Relaxed structures from a DFT study of Ru on Ir's site at the coherent twin boundary on (111) in Ir (Fm-3m)

They can include metastable forms and reference structures, such as a clean host or a free molecule. Learned potentials proposed many of the starting structures, and made any amorphous part.

A guest at one site (Ir191Ru), relaxed in r2SCAN:
192
Lattice="8.1569 -4.7094 0 0 9.4187 0 0 0 35.5277" pbc="T T T"
Ir 4.078 -2.355 -0.003
Ir 6.803 -2.365 -0.003
Ru 0 0 -0.003
Ir 2.707 0 -0.003
Ir 5.438 0 -0.003
Ir 1.354 2.345 -0.003
Ir 4.078 2.355 -0.003
Ir 6.803 2.365 -0.003
Ir 0 4.709 -0.003
Ir 2.719 4.709 -0.003
Ir 5.449 4.709 -0.003
Ir 1.354 7.074 -0.003
Ir 5.439 -3.14 2.214
Ir 1.354 -0.781 2.206
Ir 4.077 -0.785 2.215
Ir 6.798 -0.786 2.215
Ir 0 1.563 2.206
Ir 2.718 1.569 2.214
Ir 5.438 1.571 2.215
Ir 1.359 3.924 2.215
Ir 4.08 3.924 2.215
Ir 6.803 3.928 2.206
Ir 0 6.28 2.214
Ir 2.718 6.28 2.215
Ir 6.798 -3.925 4.436
Ir 2.721 -1.571 4.443
Ir 5.438 -1.57 4.438
Ir 1.359 0.784 4.436
Ir 4.078 0.785 4.438
Ir 6.798 0.785 4.438
Ir 0 3.142 4.443
Ir 2.719 3.139 4.438
Ir 5.436 3.138 4.443
Ir 1.359 5.495 4.438
Ir 4.079 5.494 4.438
Ir 0 7.85 4.436
Ir 4.079 -2.355 6.648
Ir 6.798 -2.355 6.647
Ir 0 0 6.646
Ir 2.719 0 6.647
Ir 5.438 0 6.647
Ir 1.359 2.354 6.647
Ir 4.078 2.354 6.648
Ir 6.798 2.355 6.647
Ir 0 4.71 6.648
Ir 2.719 4.709 6.647
Ir 5.438 4.709 6.647
Ir 1.359 7.064 6.647
Ir 5.437 -3.139 8.877
Ir 1.359 -0.785 8.877
Ir 4.078 -0.785 8.878
Ir 6.798 -0.785 8.878
Ir 0 1.57 8.877
Ir 2.719 1.57 8.877
Ir 5.438 1.57 8.878
Ir 1.359 3.924 8.878
Ir 4.079 3.924 8.878
Ir 6.798 3.925 8.877
Ir 0 6.279 8.877
Ir 2.719 6.279 8.878
Ir 4.078 -2.355 11.107
Ir 6.797 -2.355 11.107
Ir 0 0 11.107
Ir 2.719 0 11.107
Ir 5.438 0 11.107
Ir 1.36 2.355 11.107
Ir 4.079 2.355 11.107
Ir 6.797 2.355 11.107
Ir 0 4.709 11.107
Ir 2.719 4.709 11.107
Ir 5.438 4.709 11.107
Ir 1.359 7.064 11.107
Ir 6.797 -3.924 13.316
Ir 2.719 -1.57 13.316
Ir 5.438 -1.57 13.316
Ir 1.36 0.785 13.316
Ir 4.078 0.785 13.316
Ir 6.797 0.785 13.316
Ir 0 3.14 13.316
Ir 2.719 3.14 13.316
Ir 5.438 3.14 13.316
Ir 1.359 5.494 13.316
Ir 4.078 5.494 13.316
Ir 0 7.849 13.316
Ir 5.438 -3.14 15.54
Ir 1.359 -0.785 15.54
Ir 4.078 -0.785 15.54
Ir 6.797 -0.785 15.54
Ir 0 1.57 15.54
Ir 2.719 1.57 15.54
Ir 5.438 1.57 15.54
Ir 1.359 3.924 15.54
Ir 4.078 3.924 15.54
Ir 6.797 3.924 15.54
Ir 0 6.279 15.54
Ir 2.719 6.279 15.54
Ir 4.078 -2.355 17.76
Ir 6.797 -2.355 17.76
Ir 0 0 17.76
Ir 2.719 0 17.76
Ir 5.438 0 17.76
Ir 1.36 2.355 17.76
Ir 4.078 2.355 17.76
Ir 6.797 2.355 17.76
Ir 0 4.709 17.76
Ir 2.719 4.709 17.76
Ir 5.438 4.709 17.76
Ir 1.36 7.064 17.76
Ir 6.797 -3.924 19.981
Ir 2.719 -1.57 19.981
Ir 5.438 -1.57 19.981
Ir 1.359 0.785 19.981
Ir 4.078 0.785 19.981
Ir 6.797 0.785 19.981
Ir 0 3.14 19.981
Ir 2.719 3.14 19.981
Ir 5.438 3.14 19.981
Ir 1.359 5.494 19.981
Ir 4.078 5.494 19.981
Ir 0 7.849 19.981
Ir 5.438 -3.14 22.204
Ir 1.36 -0.785 22.205
Ir 4.078 -0.785 22.205
Ir 6.797 -0.785 22.205
Ir 0 1.57 22.205
Ir 2.719 1.57 22.204
Ir 5.438 1.57 22.205
Ir 1.359 3.924 22.205
Ir 4.078 3.924 22.205
Ir 6.797 3.924 22.205
Ir 0 6.279 22.204
Ir 2.719 6.279 22.205
Ir 4.079 -2.355 24.413
Ir 6.797 -2.355 24.414
Ir 0 0 24.414
Ir 2.719 0 24.414
Ir 5.438 0 24.414
Ir 1.359 2.355 24.414
Ir 4.078 2.355 24.413
Ir 6.797 2.355 24.414
Ir 0 4.71 24.413
Ir 2.719 4.709 24.414
Ir 5.438 4.709 24.414
Ir 1.36 7.064 24.414
Ir 6.798 -3.925 26.644
Ir 2.719 -1.57 26.644
Ir 5.438 -1.57 26.643
Ir 1.359 0.785 26.644
Ir 4.078 0.785 26.643
Ir 6.798 0.785 26.643
Ir 0 3.14 26.644
Ir 2.719 3.139 26.643
Ir 5.437 3.139 26.644
Ir 1.359 5.494 26.643
Ir 4.079 5.494 26.643
Ir 0 7.849 26.644
Ir 4.078 -2.354 28.873
Ir 6.798 -2.355 28.873
Ir 0 0 28.875
Ir 2.719 0 28.873
Ir 5.438 0 28.874
Ir 1.359 2.354 28.873
Ir 4.079 2.355 28.873
Ir 6.798 2.355 28.873
Ir 0 4.709 28.873
Ir 2.719 4.709 28.874
Ir 5.438 4.709 28.873
Ir 1.359 7.064 28.873
Ir 5.436 -3.138 31.078
Ir 1.359 -0.784 31.084
Ir 4.078 -0.785 31.083
Ir 6.798 -0.785 31.083
Ir 0 1.569 31.084
Ir 2.721 1.571 31.078
Ir 5.438 1.57 31.083
Ir 1.359 3.924 31.083
Ir 4.079 3.925 31.083
Ir 6.798 3.925 31.084
Ir 0 6.277 31.078
Ir 2.719 6.28 31.083
Ir 6.803 -3.928 33.315
Ir 2.718 -1.569 33.306
Ir 5.438 -1.571 33.306
Ir 1.354 0.781 33.315
Ir 4.077 0.785 33.306
Ir 6.798 0.786 33.306
Ir 0 3.139 33.306
Ir 2.718 3.139 33.306
Ir 5.439 3.14 33.306
Ir 1.359 5.495 33.306
Ir 4.08 5.494 33.306
Ir 0 7.856 33.315
